Relaxed structures from a DFT study of interstitial H in amorphous In-Ga-Zn oxide (In:Ga:Zn = 1:1:4)

They can include metastable forms and reference structures, such as a clean host or a free molecule. Learned potentials proposed many of the starting structures, and made any amorphous part.

A periodic cell (Ga12HIn12O84Zn48, charge +1), relaxed in r2SCAN:
157
Lattice="12.4607 0 0 0 12.4607 0 0 0 12.4607" pbc="T T T"
Zn 2.353 0.455 0.059
O 7.59 7.686 0.06
O 2.509 9.943 0.063
Zn 9.473 10.425 0.1
Zn 5.938 11.885 0.058
Zn 11.564 8.303 0.232
Zn 1.336 5.588 0.284
O 7.93 11.636 0.343
In 2.516 7.975 0.416
O 11.461 1.524 0.529
Zn 6.963 2.629 0.495
Zn 7.588 5.727 0.526
O 4.176 0.002 0.667
O 3.241 4.871 0.661
Ga 4.532 6.065 1.133
O 0.645 7.402 1.139
In 0.186 3.04 1.221
O 5.479 9.792 1.174
O 5.274 2.86 1.388
Zn 3.76 10.71 1.392
Ga 11.842 12.423 1.377
O 8.579 1.994 1.5
O 10.605 4.026 1.531
O 1.193 12.014 1.488
O 10.135 9.181 1.551
Ga 10.526 5.886 1.699
Zn 8.412 8.271 1.818
O 6.117 5.64 1.875
O 8.778 6.309 2.038
Zn 8.196 0.2 2.08
Zn 4.678 1.13 2.16
O 3.584 7.32 2.177
O 1.025 4.662 2.267
Zn 2.802 3.861 2.376
Zn 5.234 8.487 2.628
O 3.097 1.995 2.852
O 6.231 0.226 3.028
In 9.473 3.102 3.105
Zn 5.652 3.829 3.108
Zn 0.543 7.714 3.096
Ga 1.361 11.028 3.109
O 11.315 12.028 3.058
O 7.168 8.815 3.173
O 3.129 10.479 3.159
O 11.33 6.499 3.326
O 0.219 9.614 3.264
O 0.212 2.321 3.361
Zn 7.36 6.044 3.376
Zn 6.792 10.745 3.365
In 10.58 10.101 3.469
O 8.679 11.336 3.486
O 7.616 4.03 3.627
O 3.96 4.75 3.607
Ga 1.819 1.671 4.083
In 0.032 4.737 4.141
Ga 3.514 6.489 4.091
Zn 11.538 0.98 4.347
O 1.676 6.742 4.342
O 5.073 7.447 4.282
O 9.585 1.533 4.534
O 1.421 12.355 4.486
H 7.647 3.845 4.601
O 10.595 4.056 4.632
Zn 5.758 1.137 4.708
Zn 3.937 10.971 4.811
Zn 10.092 7.005 4.908
O 5.576 3.011 5.04
O 8.063 6.782 4.959
O 5.842 10.36 5.072
Zn 8.645 12.422 5.135
O 10.509 8.92 5.228
In 6.619 8.358 5.332
Zn 3.796 3.746 5.498
O 2.22 2.624 5.599
O 4.346 0.251 5.756
O 3.505 5.691 6.029
O 11.904 1.362 6.226
O 0.528 4.859 6.227
O 2.628 10.444 6.16
In 10.135 2.739 6.306
O 8.264 3.692 6.297
Zn 1.653 6.441 6.314
Ga 1.391 11.813 6.291
O 7.063 0.754 6.408
Zn 8.261 5.595 6.496
O 12.295 10.977 6.608
Zn 5.854 11.64 6.561
Zn 12.086 9.096 6.729
O 9.324 11.499 6.695
O 10.092 6.257 6.803
Zn 9.348 9.581 6.796
In 6.514 2.977 7.062
O 4.842 8.035 7.087
O 7.672 8.693 7.115
In 0.839 2.731 7.198
Ga 4.736 6.21 7.265
Zn 3.745 1.166 7.402
Zn 11.048 12.263 7.444
O 4.408 3.092 7.545
O 6.474 5.597 7.479
O 1.232 7.986 7.465
O 1.844 0.586 7.644
Zn 11.637 5.33 7.582
In 3.18 9.177 7.595
Zn 8.292 0.194 7.969
O 9.749 1.438 8.043
O 11.384 3.462 7.96
O 10.684 8.909 8.134
O 5.11 10.607 8.051
Zn 6.207 9.015 8.274
Zn 10.02 7.168 8.561
O 3.927 5.752 8.882
O 1.863 3.422 8.955
Ga 3.608 3.932 9.023
O 4.9 0.806 9.078
O 7.063 3.021 9.14
Zn 6.966 6.561 9.073
Zn 0.89 0.114 9.301
O 11.786 6.346 9.315
O 11.558 11.663 9.348
Ga 10.616 2.392 9.414
Ga 5.678 11.654 9.459
O 7.493 11.813 9.467
O 2.883 8.876 9.619
In 0.903 7.718 9.659
O 8.701 6.274 9.763
Zn 10.89 9.916 9.807
O 5.908 7.939 9.863
O 12.29 1.69 9.996
Ga 5.762 2.12 10.094
Zn 8.264 4.2 10.164
Zn 3.877 7.076 10.278
O 10.136 3.813 10.54
O 4.435 3.311 10.573
Zn 1.103 2.986 10.711
Zn 3.231 10.465 10.737
O 1.874 11.888 10.84
O 9.628 1.344 10.898
Zn 11.309 5.307 10.924
Zn 11.231 0.278 11.037
O 12.377 9.028 10.996
O 9.49 9.337 10.986
O 5.202 10.7 10.985
Zn 8.136 0.234 11.078
O 2.022 6.755 11.161
Zn 9.113 7.5 11.288
O 6.453 1.247 11.577
In 6 8.808 11.815
O 0.224 4.304 11.878
Zn 0.701 10.607 11.859
O 7.801 4.123 12.053
O 4.528 7.296 12.148
O 2.013 2.334 12.407
Zn 9.778 2.74 12.378
Zn 3.842 3.135 12.406
O 10.615 6.57 12.378
O 11.344 11.309 12.422

A periodic cell (Ga12HIn12O84Zn48, charge +1), relaxed in HSE06:
157
Lattice="12.4607 0 0 0 12.4607 0 0 0 12.4607" pbc="T T T"
Zn 5.934 11.874 0.049
Zn 2.356 0.455 0.056
O 7.583 7.71 0.054
O 2.512 9.928 0.056
Zn 9.485 10.433 0.105
Zn 11.568 8.291 0.222
Zn 1.332 5.587 0.286
O 7.934 11.642 0.344
In 2.523 7.971 0.41
Zn 6.96 2.651 0.478
Zn 7.558 5.754 0.526
O 11.48 1.53 0.556
O 3.233 4.874 0.677
O 4.176 12.459 0.667
Ga 4.523 6.065 1.144
O 0.661 7.402 1.134
In 0.197 3.044 1.23
O 5.467 9.784 1.153
O 5.274 2.872 1.388
Zn 3.753 10.708 1.387
Ga 11.86 12.42 1.378
O 8.581 2.011 1.491
O 1.203 12.011 1.494
O 10.609 4.023 1.554
O 10.133 9.189 1.562
Ga 10.521 5.879 1.703
Zn 8.41 8.278 1.814
O 6.108 5.662 1.888
O 8.778 6.315 2.025
Zn 8.178 0.213 2.074
Zn 4.675 1.14 2.142
O 3.587 7.332 2.166
O 1.016 4.652 2.293
Zn 2.803 3.874 2.4
Zn 5.236 8.491 2.622
O 3.114 2.011 2.881
O 6.231 0.241 3.027
In 9.464 3.097 3.106
Zn 5.646 3.831 3.112
Zn 0.549 7.712 3.094
Ga 1.364 11.029 3.113
O 11.321 12.027 3.053
O 7.162 8.823 3.168
O 3.128 10.489 3.158
O 11.329 6.486 3.329
O 0.22 9.619 3.26
O 0.228 2.314 3.362
Zn 7.386 6.029 3.372
Zn 6.807 10.759 3.381
In 10.59 10.109 3.461
O 8.688 11.347 3.484
O 7.617 4.023 3.633
O 3.969 4.773 3.611
Ga 1.828 1.67 4.093
In 0 4.718 4.137
Ga 3.524 6.507 4.1
Zn 11.539 0.991 4.34
O 1.705 6.791 4.349
O 5.058 7.485 4.295
O 9.588 1.537 4.53
O 1.43 12.354 4.49
H 7.647 3.838 4.602
O 10.588 4.03 4.63
Zn 5.745 1.131 4.717
Zn 3.933 10.95 4.82
Zn 10.087 7.022 4.917
O 5.577 3.008 5.043
O 8.06 6.785 4.956
O 5.843 10.361 5.066
Zn 8.656 12.425 5.136
O 10.5 8.935 5.211
In 6.627 8.365 5.308
Zn 3.8 3.747 5.504
O 2.215 2.63 5.606
O 4.342 0.242 5.761
O 3.514 5.689 6.037
O 11.899 1.372 6.227
O 0.515 4.865 6.199
O 2.632 10.442 6.183
In 10.13 2.734 6.308
O 8.258 3.683 6.298
Zn 1.657 6.435 6.297
Ga 1.399 11.811 6.29
O 7.057 0.751 6.413
Zn 8.25 5.59 6.49
O 12.308 10.978 6.604
Zn 5.843 11.632 6.561
Zn 12.082 9.104 6.737
O 9.329 11.508 6.698
O 10.088 6.249 6.801
Zn 9.34 9.587 6.791
In 6.519 2.951 7.055
O 4.805 8.03 7.107
O 7.646 8.72 7.083
In 0.835 2.728 7.191
Ga 4.736 6.209 7.276
Zn 3.745 1.156 7.41
Zn 11.055 12.262 7.435
O 4.423 3.082 7.547
O 6.477 5.627 7.487
O 1.224 7.971 7.477
O 1.84 0.584 7.64
Zn 11.636 5.321 7.574
In 3.151 9.155 7.597
Zn 8.299 0.2 7.967
O 9.75 1.452 8.045
O 11.39 3.455 7.955
O 10.673 8.908 8.126
O 5.114 10.612 8.059
Zn 6.182 9.007 8.256
Zn 10.035 7.157 8.555
O 1.865 3.408 8.944
O 3.93 5.734 8.887
Ga 3.608 3.919 9.014
O 4.899 0.797 9.084
O 7.053 3.011 9.127
Zn 6.971 6.566 9.089
Zn 0.9 0.115 9.302
O 11.794 6.335 9.317
O 11.573 11.656 9.337
Ga 10.623 2.388 9.414
Ga 5.687 11.652 9.458
O 7.493 11.827 9.466
O 2.871 8.871 9.613
In 0.904 7.702 9.664
O 8.709 6.285 9.766
Zn 10.902 9.906 9.798
O 5.912 7.946 9.866
O 12.29 1.686 9.998
Ga 5.757 2.116 10.086
Zn 8.259 4.185 10.174
Zn 3.873 7.067 10.274
O 4.424 3.296 10.565
O 10.127 3.791 10.552
Zn 1.101 2.985 10.712
Zn 3.236 10.455 10.734
O 1.881 11.884 10.839
O 9.642 1.322 10.9
Zn 11.296 5.295 10.93
Zn 11.237 0.257 11.016
O 12.39 9.017 10.986
O 9.522 9.338 11.001
O 5.208 10.695 10.978
Zn 8.126 0.244 11.081
O 2.021 6.759 11.164
Zn 9.107 7.51 11.291
O 6.448 1.253 11.572
In 5.979 8.798 11.812
Zn 0.711 10.599 11.845
O 0.221 4.301 11.888
O 7.716 4.169 12.024
O 4.527 7.28 12.145
O 2.013 2.337 12.417
Zn 9.821 2.684 12.392
Zn 3.84 3.151 12.402
O 10.616 6.565 12.388
O 11.364 11.318 12.421

A periodic cell (Ga12In12O84Zn48), relaxed in r2SCAN:
156
Lattice="12.4607 0 0 0 12.4607 0 0 0 12.4607" pbc="T T T"
O 1.995 2.345 0.006
Zn 3.817 3.153 0.022
O 10.722 6.432 0.003
Zn 11.309 8.261 0.015
Zn 5.878 12.084 0.037
Zn 2.33 0.473 0.126
O 7.565 7.794 0.09
O 2.542 9.975 0.119
Zn 9.433 10.431 0.105
O 7.879 11.624 0.301
Zn 1.22 5.629 0.376
Zn 6.911 2.764 0.519
Zn 7.674 5.848 0.454
In 2.437 8.008 0.468
O 11.486 1.475 0.587
O 3.205 4.916 0.684
O 4.15 0.094 0.773
Ga 4.513 6.115 1.099
O 0.584 7.436 1.162
In 0.157 3.025 1.256
O 5.483 9.905 1.383
Ga 11.835 12.375 1.428
O 8.49 1.953 1.472
O 5.254 2.919 1.473
Zn 3.737 10.796 1.466
O 10.564 3.955 1.606
O 10.124 9.229 1.572
O 1.19 11.984 1.555
Ga 10.545 5.84 1.739
O 6.12 5.723 1.764
Zn 8.44 8.3 1.787
O 8.823 6.362 2.015
Zn 8.102 0.165 2.067
O 3.568 7.332 2.188
Zn 4.68 1.2 2.291
O 0.988 4.648 2.319
Zn 2.808 3.919 2.42
Zn 5.158 8.485 2.702
O 3.036 2.031 2.886
O 6.219 0.24 3.091
In 9.323 3.007 3.097
Zn 0.516 7.687 3.108
O 11.326 12.002 3.119
Zn 5.753 3.885 3.225
Zn 7.324 6.16 3.244
O 7.155 8.692 3.193
O 3.112 10.475 3.226
Ga 1.345 11.017 3.191
Zn 6.731 10.674 3.3
O 11.322 6.437 3.406
O 0.218 9.598 3.36
O 8.639 11.266 3.439
O 0.162 2.384 3.491
In 10.575 10.074 3.475
O 7.653 4.164 3.59
O 3.996 4.751 3.667
Ga 1.799 1.704 4.15
In 12.371 4.638 4.169
Ga 3.485 6.474 4.153
Zn 11.533 0.948 4.394
O 1.677 6.789 4.377
O 5.011 7.457 4.35
O 1.425 12.375 4.548
O 9.575 1.465 4.563
O 10.396 4.042 4.707
Zn 5.876 1.161 4.834
Zn 3.947 11.001 4.847
O 8.119 6.704 4.928
Zn 10.117 7.056 4.971
O 5.839 10.283 5.053
Zn 8.647 12.289 5.115
O 5.609 3.03 5.153
Zn 8.557 4.83 5.266
In 6.624 8.29 5.32
O 10.556 8.938 5.269
Zn 3.803 3.766 5.553
O 2.23 2.637 5.665
O 4.392 0.247 5.803
O 3.45 5.707 6.108
O 0.443 4.85 6.214
O 2.671 10.479 6.239
O 7.159 0.534 6.308
O 11.935 1.319 6.267
Zn 1.591 6.425 6.325
In 10.137 2.553 6.397
Ga 1.428 11.849 6.365
Zn 5.878 11.546 6.563
O 12.363 10.98 6.728
O 9.378 11.42 6.724
O 8.462 3.699 6.763
Zn 12.156 9.102 6.759
Zn 9.399 9.518 6.842
O 10.045 6.34 6.858
In 6.48 3.378 7.131
O 6.394 5.524 7.124
O 7.751 8.485 7.092
O 4.915 8.028 7.2
In 0.851 2.728 7.26
Ga 4.734 6.213 7.32
Zn 3.811 1.18 7.437
Zn 8.081 6.428 7.466
O 1.282 7.995 7.492
O 4.367 3.131 7.612
Zn 11.507 5.266 7.559
In 3.261 9.194 7.646
Zn 11.057 12.193 7.55
O 1.875 0.626 7.716
Zn 8.272 0.148 7.938
O 11.394 3.408 7.982
O 9.793 1.317 8.144
O 5.2 10.547 8.084
O 10.76 8.935 8.192
Zn 6.323 8.909 8.353
Zn 10.242 7.191 8.749
O 1.827 3.49 9.007
O 3.961 5.771 8.96
O 4.946 0.796 9.089
Ga 3.578 3.956 9.089
O 6.987 3.157 9.197
O 11.893 6.275 9.327
Zn 0.889 0.156 9.368
O 8.611 6.345 9.444
Ga 10.591 2.409 9.47
Ga 5.712 11.628 9.484
O 11.571 11.697 9.462
O 7.523 11.846 9.513
In 0.953 7.706 9.66
O 2.96 8.855 9.669
Zn 10.98 9.936 9.869
O 12.286 1.727 10.052
Ga 5.743 2.159 10.091
Zn 8.212 4.442 10.081
O 6.534 8.425 10.114
Zn 3.784 6.996 10.384
O 10.079 3.898 10.47
O 4.369 3.281 10.63
Zn 8.332 7.872 10.685
Zn 1.105 3.016 10.764
Zn 3.2 10.485 10.768
O 1.856 11.911 10.906
O 9.639 1.43 10.983
Zn 11.297 5.313 10.971
O 0.013 9.034 10.985
Zn 8.144 0.32 11.097
O 9.719 9.164 11.123
O 5.119 10.856 11.068
Zn 11.246 0.358 11.152
O 1.978 6.742 11.222
O 6.46 1.344 11.598
O 0.203 4.283 11.935
Zn 0.701 10.604 11.928
In 5.928 8.988 11.988
O 7.879 4.178 12.058
O 4.494 7.404 12.136
Zn 9.652 2.926 12.355
O 11.332 11.291 12.454

A periodic cell (Ga12In12O84Zn48), relaxed in HSE06:
156
Lattice="12.4607 0 0 0 12.4607 0 0 0 12.4607" pbc="T T T"
O 1.993 2.34 0.014
Zn 3.808 3.162 0.017
O 10.761 6.426 0.023
Zn 5.871 12.076 0.022
Zn 2.331 0.467 0.131
O 7.557 7.793 0.078
O 2.538 9.957 0.117
Zn 9.439 10.448 0.109
O 7.884 11.641 0.302
Zn 1.205 5.635 0.389
Zn 6.906 2.765 0.519
Zn 7.671 5.849 0.458
In 2.457 7.999 0.467
O 11.497 1.48 0.602
O 3.198 4.916 0.696
O 4.149 0.078 0.778
Ga 4.513 6.106 1.093
O 0.626 7.427 1.174
In 0.155 3.029 1.254
O 5.474 9.875 1.347
Ga 11.842 12.378 1.43
O 8.487 1.965 1.482
O 5.249 2.919 1.474
Zn 3.741 10.773 1.464
O 10.565 3.956 1.629
O 10.114 9.242 1.575
O 1.187 11.977 1.556
O 6.121 5.731 1.752
Ga 10.553 5.839 1.752
Zn 8.437 8.297 1.773
O 8.831 6.367 2.008
Zn 8.09 0.174 2.068
O 3.6 7.34 2.174
Zn 4.669 1.198 2.28
O 0.974 4.628 2.342
Zn 2.802 3.923 2.434
Zn 5.206 8.459 2.682
O 3.039 2.038 2.912
O 6.215 0.248 3.1
In 9.312 3.009 3.102
Zn 0.539 7.69 3.112
O 11.325 12.001 3.114
Zn 5.741 3.873 3.235
Zn 7.336 6.139 3.237
O 7.174 8.722 3.191
O 3.104 10.494 3.225
Ga 1.34 11.019 3.191
Zn 6.748 10.696 3.336
O 11.336 6.422 3.414
O 0.212 9.606 3.354
O 8.651 11.279 3.444
O 0.162 2.378 3.498
In 10.582 10.078 3.466
O 7.645 4.157 3.588
O 3.995 4.756 3.668
Ga 1.795 1.702 4.16
In 12.335 4.599 4.163
Ga 3.52 6.484 4.155
O 5.08 7.409 4.331
Zn 11.527 0.95 4.393
O 1.746 6.884 4.388
O 9.578 1.476 4.564
O 1.42 12.375 4.554
O 10.378 4.032 4.709
Zn 5.876 1.156 4.861
O 8.132 6.699 4.919
Zn 3.935 10.984 4.854
Zn 10.124 7.061 4.975
O 5.826 10.26 5.051
Zn 8.661 12.295 5.122
O 5.606 3.029 5.168
Zn 8.544 4.822 5.268
In 6.654 8.289 5.291
O 10.547 8.948 5.253
Zn 3.796 3.763 5.555
O 2.213 2.642 5.673
O 4.387 0.235 5.811
O 3.461 5.702 6.106
O 0.435 4.873 6.176
O 7.158 0.495 6.302
O 11.925 1.324 6.271
Zn 1.601 6.432 6.294
O 2.671 10.479 6.262
In 10.131 2.553 6.399
Ga 1.433 11.848 6.368
Zn 5.864 11.524 6.557
O 8.442 3.671 6.746
O 12.376 10.982 6.744
O 9.388 11.424 6.733
Zn 12.157 9.111 6.774
Zn 9.401 9.521 6.834
O 10.044 6.334 6.861
In 6.467 3.408 7.141
O 6.395 5.537 7.132
O 7.737 8.494 7.07
O 4.879 8.024 7.214
In 0.846 2.713 7.262
Ga 4.73 6.212 7.322
Zn 3.812 1.168 7.447
Zn 11.521 5.263 7.547
Zn 8.079 6.451 7.474
O 1.276 7.987 7.506
O 4.371 3.123 7.618
In 3.236 9.178 7.649
Zn 11.059 12.197 7.55
O 1.868 0.624 7.717
Zn 8.277 0.155 7.933
O 11.402 3.405 7.966
O 9.79 1.334 8.145
O 5.197 10.55 8.091
O 10.75 8.936 8.19
Zn 6.301 8.906 8.334
Zn 10.258 7.18 8.738
O 1.826 3.477 8.998
O 3.965 5.754 8.958
O 4.947 0.791 9.095
Ga 3.573 3.947 9.082
O 6.967 3.172 9.196
O 11.901 6.275 9.327
Zn 0.888 0.151 9.376
O 8.614 6.364 9.445
Ga 10.595 2.413 9.466
Ga 5.717 11.626 9.483
O 11.567 11.705 9.464
O 7.519 11.868 9.512
In 0.949 7.705 9.667
O 2.943 8.856 9.663
Zn 10.983 9.939 9.864
O 12.284 1.731 10.047
Ga 5.734 2.16 10.085
Zn 8.209 4.447 10.083
O 6.549 8.468 10.104
Zn 3.76 6.982 10.376
O 10.079 3.902 10.453
O 4.357 3.274 10.624
Zn 8.326 7.895 10.679
Zn 1.104 3.012 10.766
Zn 3.2 10.479 10.773
O 1.853 11.904 10.911
O 9.643 1.438 10.986
Zn 11.302 5.305 10.974
O 0.009 9.031 10.976
Zn 8.135 0.342 11.098
O 9.727 9.17 11.133
O 5.119 10.852 11.059
Zn 11.246 0.369 11.154
O 1.971 6.752 11.222
O 6.448 1.351 11.595
O 0.209 4.279 11.943
Zn 0.702 10.595 11.93
In 5.914 8.967 11.971
O 7.884 4.179 12.058
O 4.497 7.38 12.117
Zn 9.641 2.929 12.357
Zn 11.275 8.268 12.45
O 11.337 11.304 12.455

A periodic cell (Ga12HIn12O84Zn48, charge +1), relaxed in r2SCAN:
157
Lattice="12.4607 0 0 0 12.4607 0 0 0 12.4607" pbc="T T T"
O 7.616 7.698 0.044
Zn 2.363 0.448 0.093
O 2.499 9.993 0.062
Zn 9.463 10.442 0.105
Zn 5.93 11.879 0.051
Zn 1.299 5.629 0.292
Zn 11.556 8.296 0.254
O 7.926 11.66 0.315
Zn 6.958 2.593 0.42
In 2.498 8.03 0.405
Zn 7.659 5.741 0.511
O 11.412 1.561 0.569
O 3.191 4.901 0.676
O 4.182 12.452 0.704
Ga 4.494 6.135 0.961
O 5.536 9.777 1.121
O 5.21 2.794 1.221
In 0.134 3.071 1.249
O 0.657 7.419 1.15
Zn 3.815 10.669 1.391
Ga 11.834 12.446 1.369
O 8.5 1.995 1.538
O 10.142 9.178 1.541
O 1.183 12.073 1.513
O 10.556 4.02 1.701
O 6.081 5.718 1.671
Ga 10.478 5.881 1.734
Zn 8.423 8.262 1.817
Zn 8.168 0.188 2.071
O 8.734 6.307 2.105
O 3.678 7.361 2.15
Zn 4.668 1.13 2.205
O 0.977 4.686 2.31
Zn 2.746 3.91 2.412
Zn 5.387 8.395 2.546
Zn 5.632 4.006 2.647
O 3.067 2.026 2.835
O 11.298 12.063 3.049
O 6.226 0.254 3.078
Zn 0.617 7.719 3.101
O 3.137 10.524 3.145
Ga 1.37 11.053 3.099
In 9.168 3.163 3.198
O 7.213 8.833 3.192
O 0.226 9.633 3.234
O 11.371 6.499 3.328
In 10.595 10.129 3.434
Zn 6.787 10.752 3.418
O 8.687 11.313 3.442
O 0.191 2.418 3.483
Zn 7.245 6.039 3.454
O 7.311 4.058 3.619
O 4.035 4.667 3.614
Ga 1.835 1.699 4.111
In 12.275 4.597 4.116
Ga 3.641 6.464 4.06
O 5.386 7.128 4.173
Zn 11.503 1 4.329
O 1.877 6.963 4.324
O 1.398 12.388 4.477
O 9.547 1.533 4.555
H 6.489 3.513 4.715
O 10.311 4.137 4.745
Zn 5.942 1.147 4.824
Zn 10.212 7.173 4.832
Zn 3.946 11.032 4.783
O 8.227 6.798 4.948
O 5.808 10.239 5.068
Zn 8.714 12.312 5.125
O 10.521 9.036 5.242
O 5.8 3.045 5.329
In 6.675 8.273 5.359
Zn 3.851 3.775 5.498
O 4.404 0.297 5.726
O 2.346 2.556 5.654
Zn 8.853 5.309 5.984
O 3.508 5.7 5.968
O 0.558 4.795 6.102
O 2.636 10.519 6.122
O 11.927 1.326 6.207
Zn 1.629 6.436 6.187
O 7.173 0.472 6.269
Ga 1.386 11.868 6.29
In 10.124 2.587 6.377
Zn 5.836 11.557 6.531
O 10.385 6.354 6.7
Zn 12.071 9.092 6.729
O 12.364 10.964 6.721
O 9.394 11.414 6.724
O 8.453 3.721 6.841
Zn 9.309 9.514 6.873
O 4.754 8.094 7.002
In 0.866 2.69 7.185
O 7.626 8.556 7.248
Zn 3.777 1.236 7.347
In 6.495 3.538 7.34
Ga 4.628 6.282 7.275
O 6.348 5.678 7.403
O 1.208 7.953 7.423
In 3.062 9.194 7.535
Zn 11.063 12.179 7.526
O 4.37 3.208 7.578
Zn 11.757 5.271 7.569
O 1.858 0.627 7.655
Zn 8.281 0.145 7.907
O 11.417 3.417 7.941
O 9.805 1.319 8.11
O 5.015 10.68 8.054
O 10.692 8.89 8.159
Zn 6.047 9.097 8.255
Zn 10.132 7.093 8.509
Zn 7.22 6.84 8.674
O 3.732 5.836 8.839
O 1.775 3.46 8.968
Ga 3.501 4.005 9.034
O 4.876 0.879 9.054
Zn 0.903 0.136 9.312
O 6.992 3.17 9.326
O 11.853 6.296 9.309
Ga 10.614 2.398 9.433
O 11.598 11.631 9.421
Ga 5.645 11.728 9.442
O 7.463 11.823 9.43
O 2.854 8.908 9.578
O 8.744 6.323 9.701
In 0.92 7.706 9.653
O 5.96 7.935 9.788
Zn 10.895 9.892 9.827
O 12.272 1.677 10.028
Ga 5.673 2.175 10.126
Zn 8.299 4.325 10.196
Zn 3.897 7.149 10.217
O 10.154 3.84 10.516
O 4.332 3.367 10.572
Zn 1.05 2.994 10.735
Zn 3.228 10.482 10.723
O 1.885 11.912 10.845
O 9.607 1.375 10.934
Zn 11.31 5.325 10.935
Zn 8.119 0.249 11.028
Zn 11.193 0.283 11.047
O 12.374 9.002 11.011
O 9.466 9.368 10.985
O 5.193 10.728 10.952
O 2.019 6.778 11.181
Zn 9.112 7.524 11.24
O 6.415 1.226 11.533
In 6.059 8.833 11.725
Zn 0.682 10.624 11.807
O 0.192 4.321 11.921
O 7.943 4.092 12.124
O 4.5 7.404 12.058
O 1.939 2.321 12.428
Zn 9.722 2.768 12.423
Zn 3.725 3.142 12.39
O 10.588 6.56 12.408
O 11.342 11.319 12.431

A periodic cell (Ga12HIn12O84Zn48, charge +1), relaxed in HSE06:
157
Lattice="12.4607 0 0 0 12.4607 0 0 0 12.4607" pbc="T T T"
O 7.605 7.704 0.033
Zn 5.927 11.872 0.036
Zn 2.364 0.449 0.093
O 2.504 9.979 0.054
Zn 9.474 10.453 0.109
Zn 11.558 8.287 0.248
Zn 1.3 5.627 0.294
O 7.928 11.667 0.319
Zn 6.956 2.602 0.422
In 2.505 8.027 0.396
Zn 7.65 5.746 0.518
O 11.422 1.569 0.592
O 3.188 4.902 0.684
O 4.185 12.45 0.703
Ga 4.486 6.135 0.967
O 0.673 7.422 1.146
O 5.522 9.76 1.102
O 5.211 2.804 1.228
In 0.132 3.079 1.248
Zn 3.81 10.668 1.386
Ga 11.845 12.449 1.372
O 8.499 2.003 1.548
O 10.14 9.188 1.549
O 1.185 12.067 1.514
O 10.556 4.022 1.721
O 6.073 5.725 1.672
Ga 10.477 5.878 1.741
Zn 8.422 8.266 1.807
Zn 8.151 0.193 2.074
O 8.737 6.316 2.097
O 3.677 7.368 2.136
Zn 4.664 1.134 2.196
O 0.967 4.671 2.322
Zn 2.744 3.913 2.422
Zn 5.387 8.396 2.542
Zn 5.628 4.019 2.655
O 3.075 2.034 2.858
O 11.304 12.06 3.047
O 6.225 0.261 3.085
Zn 0.625 7.721 3.098
O 3.134 10.537 3.142
Ga 1.37 11.055 3.101
In 9.163 3.16 3.203
O 7.211 8.834 3.186
O 0.226 9.639 3.236
O 11.374 6.489 3.329
Zn 7.266 6.028 3.45
In 10.604 10.134 3.428
Zn 6.803 10.757 3.439
O 8.697 11.317 3.447
O 0.197 2.416 3.484
O 7.315 4.053 3.616
O 4.031 4.681 3.614
Ga 1.833 1.698 4.117
In 12.257 4.579 4.11
Ga 3.651 6.473 4.066
O 5.383 7.142 4.177
Zn 11.503 1.008 4.325
O 1.908 7.011 4.329
O 1.403 12.387 4.483
O 9.553 1.542 4.559
H 6.484 3.507 4.721
O 10.308 4.125 4.742
Zn 5.941 1.143 4.844
Zn 10.215 7.177 4.836
Zn 3.939 11.014 4.79
O 8.231 6.792 4.945
O 5.804 10.224 5.062
Zn 8.724 12.317 5.128
O 10.516 9.043 5.227
O 5.802 3.05 5.332
In 6.689 8.271 5.334
Zn 3.846 3.773 5.499
O 4.404 0.288 5.733
O 2.33 2.566 5.656
Zn 8.87 5.298 5.978
O 3.51 5.695 5.969
O 0.548 4.807 6.076
O 2.642 10.52 6.147
O 11.923 1.332 6.208
Zn 1.629 6.433 6.164
O 7.176 0.448 6.264
Ga 1.393 11.867 6.292
In 10.122 2.584 6.381
Zn 5.832 11.541 6.523
O 10.386 6.347 6.7
Zn 12.058 9.102 6.734
O 12.379 10.965 6.731
O 9.402 11.418 6.728
O 8.439 3.705 6.816
Zn 9.299 9.52 6.872
O 4.713 8.086 7.02
In 0.864 2.68 7.182
O 7.604 8.567 7.216
In 6.493 3.558 7.341
Ga 4.616 6.277 7.282
Zn 3.784 1.22 7.361
O 6.335 5.682 7.415
O 1.195 7.942 7.431
In 3.026 9.168 7.53
Zn 11.067 12.179 7.523
O 4.38 3.199 7.58
Zn 11.763 5.265 7.561
O 1.855 0.627 7.653
Zn 8.288 0.151 7.902
O 11.426 3.412 7.929
O 9.806 1.334 8.111
O 5.034 10.686 8.06
O 10.678 8.893 8.156
Zn 6.02 9.08 8.237
Zn 10.143 7.087 8.505
Zn 7.207 6.841 8.687
O 3.731 5.818 8.842
O 1.779 3.444 8.959
Ga 3.501 3.991 9.027
O 4.885 0.871 9.061
Zn 0.908 0.136 9.317
O 6.979 3.183 9.319
O 11.86 6.296 9.31
Ga 10.622 2.399 9.429
O 11.602 11.635 9.42
Ga 5.663 11.724 9.441
O 7.472 11.845 9.434
O 2.838 8.906 9.568
O 8.742 6.337 9.697
In 0.917 7.7 9.659
O 5.954 7.94 9.789
Zn 10.902 9.891 9.823
O 12.273 1.679 10.026
Ga 5.674 2.174 10.118
Zn 8.297 4.32 10.204
Zn 3.886 7.142 10.21
O 10.152 3.84 10.495
O 4.327 3.354 10.565
Zn 1.05 2.993 10.737
Zn 3.234 10.475 10.718
O 1.891 11.907 10.846
O 9.616 1.379 10.941
Zn 11.303 5.32 10.938
O 5.202 10.721 10.943
Zn 8.116 0.266 11.036
Zn 11.196 0.286 11.04
O 12.384 8.998 11.005
O 9.49 9.371 11
O 2.015 6.786 11.181
Zn 9.101 7.537 11.238
O 6.413 1.238 11.531
In 6.037 8.816 11.724
Zn 0.689 10.622 11.801
O 0.192 4.321 11.926
O 7.944 4.098 12.127
O 4.494 7.384 12.051
O 1.943 2.325 12.434
Zn 9.722 2.754 12.435
Zn 3.729 3.152 12.386
O 10.589 6.558 12.417
O 11.356 11.334 12.431
